Relaxed structures from a DFT study of the aqueous cleavage of the Sn-O bond of Sn(CH3)(OH)2-OSn(OH)2CH3 (a cluster model of a tin-oxo resist) by HF; 3 further explicit waters

They can include metastable forms and fragments. Learned potentials proposed many of the starting structures.

The reactants' complex (2 C, 1 F, 17 H, 8 O and 2 Sn atoms, singlet), relaxed in B3LYP-D4 in a continuum of water:
30
pbc="F F F"
C -1.147 -2.615 0.23
Sn 0.442 -1.397 0.932
O 1.682 -1.743 2.464
O -0.91 -0.318 2.425
O 0.911 0.418 0.227
Sn 0.231 1.245 -1.452
C 1.499 2.741 -2.271
O -1.554 1.925 -0.79
O -0.355 -0.297 -2.571
F 1.531 -2.153 -2.623
O -2.98 0.558 1.021
O 0.636 1.942 2.464
O 1.976 -2.342 -0.298
H -0.81 -3.118 -0.684
H -1.39 -3.344 1.015
H -2.003 -1.959 0.03
H 1.311 -1.418 3.299
H -1.742 -0.027 1.94
H 0.959 3.228 -3.093
H 2.41 2.248 -2.636
H 1.731 3.457 -1.472
H -0.458 0.531 2.667
H -2.505 1.056 0.3
H 0.357 -0.99 -2.629
H -3.441 -0.165 0.569
H 0.828 1.542 1.577
H -1.995 2.53 -1.406
H 0.12 2.741 2.275
H 2.873 -2.013 -0.127
H 1.794 -2.261 -1.383

The products' complex (2 C, 1 F, 17 H, 8 O and 2 Sn atoms, singlet), relaxed in B3LYP-D4 in a continuum of water:
30
pbc="F F F"
C -3.323 2.853 -0.546
Sn -1.439 1.906 -0.308
O -0.713 0.848 -1.853
O -1.35 0.682 1.272
O 0.165 3.12 -0.117
Sn 1.138 -1.886 -0.082
C 2.889 -2.972 -0.579
O 1.073 -0.574 1.467
O -0.481 -1.777 -1.28
F 0.112 -3.228 1.107
O -2.358 -1.937 1.531
O 1.747 -0.05 -1.263
O 2.388 1.714 0.665
H -4.086 2.068 -0.639
H -3.28 3.468 -1.454
H -3.504 3.473 0.342
H -0.872 -0.121 -1.714
H -0.441 0.299 1.372
H 3.753 -2.362 -0.283
H 2.884 -3.136 -1.664
H 2.872 -3.925 -0.035
H -0.043 3.943 0.355
H -1.233 -2.243 -0.878
H 1.015 -1.04 2.317
H -1.528 -2.448 1.457
H -2.075 -1.003 1.403
H 2.16 0.628 -0.655
H 0.92 0.405 -1.592
H 1.621 2.298 0.444
H 1.99 0.998 1.208

An intermediate (2 C, 1 F, 17 H, 8 O and 2 Sn atoms, singlet), relaxed in B3LYP-D4 in a continuum of water:
30
pbc="F F F"
C -2.896 0.869 -0.218
Sn -1.69 -0.868 -0.375
O -2.179 -2.812 -0.281
O -1.99 -1.126 1.927
O 0.283 -0.687 0.217
Sn 1.229 0.974 1.321
C 3.158 0.082 1.376
O -0.192 0.559 2.701
O 0.517 2.113 -0.187
F 1.652 2.7 2.361
O 2.101 -1.081 -1.754
O 0.671 1.057 -2.716
O -1.273 -0.864 -2.393
H -2.525 1.458 0.631
H -2.806 1.43 -1.157
H -3.935 0.556 -0.046
H -2.145 -3.206 -1.168
H -1.344 -0.48 2.358
H 3.041 -1.007 1.315
H 3.638 0.377 2.318
H 3.728 0.459 0.517
H -1.745 -2.008 2.252
H 1.717 -0.302 -2.232
H 0.727 3.049 -0.039
H 0.911 -0.956 -0.51
H 1.946 -1.837 -2.339
H -0.315 1.287 3.33
H 0.634 1.504 -1.835
H -0.095 0.431 -2.688
H -0.823 -1.672 -2.686

An intermediate (2 C, 1 F, 17 H, 8 O and 2 Sn atoms, singlet), relaxed in B3LYP-D4 in a continuum of water:
30
pbc="F F F"
C -2.975 0.65 0.396
Sn -1.54 -0.873 0.009
O -1.948 -2.67 -0.791
O -1.21 -1.738 1.88
O 0.435 -0.591 -0.2
Sn 1.571 0.598 0.913
C 3.668 0.339 1.103
O 1.077 -0.844 2.67
O 0.389 1.867 1.923
F 1.605 2.022 -0.592
O 0.996 -1.205 -2.733
O -0.641 2.381 -2.003
O -1.533 -0.146 -2.265
H -3.262 0.591 1.454
H -2.504 1.616 0.172
H -3.841 0.483 -0.258
H -2.189 -2.589 -1.728
H -1.949 -1.59 2.491
H 4.1 1.304 1.4
H 4.054 0.029 0.122
H 3.859 -0.429 1.863
H 0.167 -1.258 2.453
H 1.073 -2.168 -2.807
H 0.169 1.51 2.798
H 0.931 -1.022 -1.756
H -0.398 2.818 -2.833
H 1.706 -1.579 2.747
H 0.207 2.278 -1.506
H -1.257 0.814 -2.239
H -0.762 -0.596 -2.683

An intermediate (2 C, 1 F, 17 H, 8 O and 2 Sn atoms, singlet), relaxed in B3LYP-D4 in a continuum of water:
30
pbc="F F F"
C -1.352 -1.961 -2.014
Sn 0.627 -1.686 -1.299
O 1.615 -3.38 -1.814
O 1.799 -0.302 -2.192
O -0.408 0.663 -0.526
Sn 0.947 2.287 0.569
C -0.75 3.553 0.733
O 2.149 2.124 -1.007
O 1.173 0.705 1.802
F 2.339 3.383 1.577
O -2.315 -0.056 1.085
O -1.234 -2.39 1.94
O 1.058 -1.733 0.659
H -1.598 -1.125 -2.681
H -2.026 -1.974 -1.148
H -1.387 -2.918 -2.552
H 2.49 -3.43 -1.397
H 2.624 -0.704 -2.511
H -1.477 3.042 1.378
H -1.165 3.701 -0.272
H -0.434 4.506 1.175
H 2.024 1.248 -1.454
H -1.18 0.406 0.086
H 1.922 0.837 2.404
H -1.978 -0.901 1.486
H -1.064 -2.462 2.891
H -2.381 0.571 1.821
H -0.345 -2.223 1.524
H -0.816 1.046 -1.32
H 1.142 -0.824 1.056
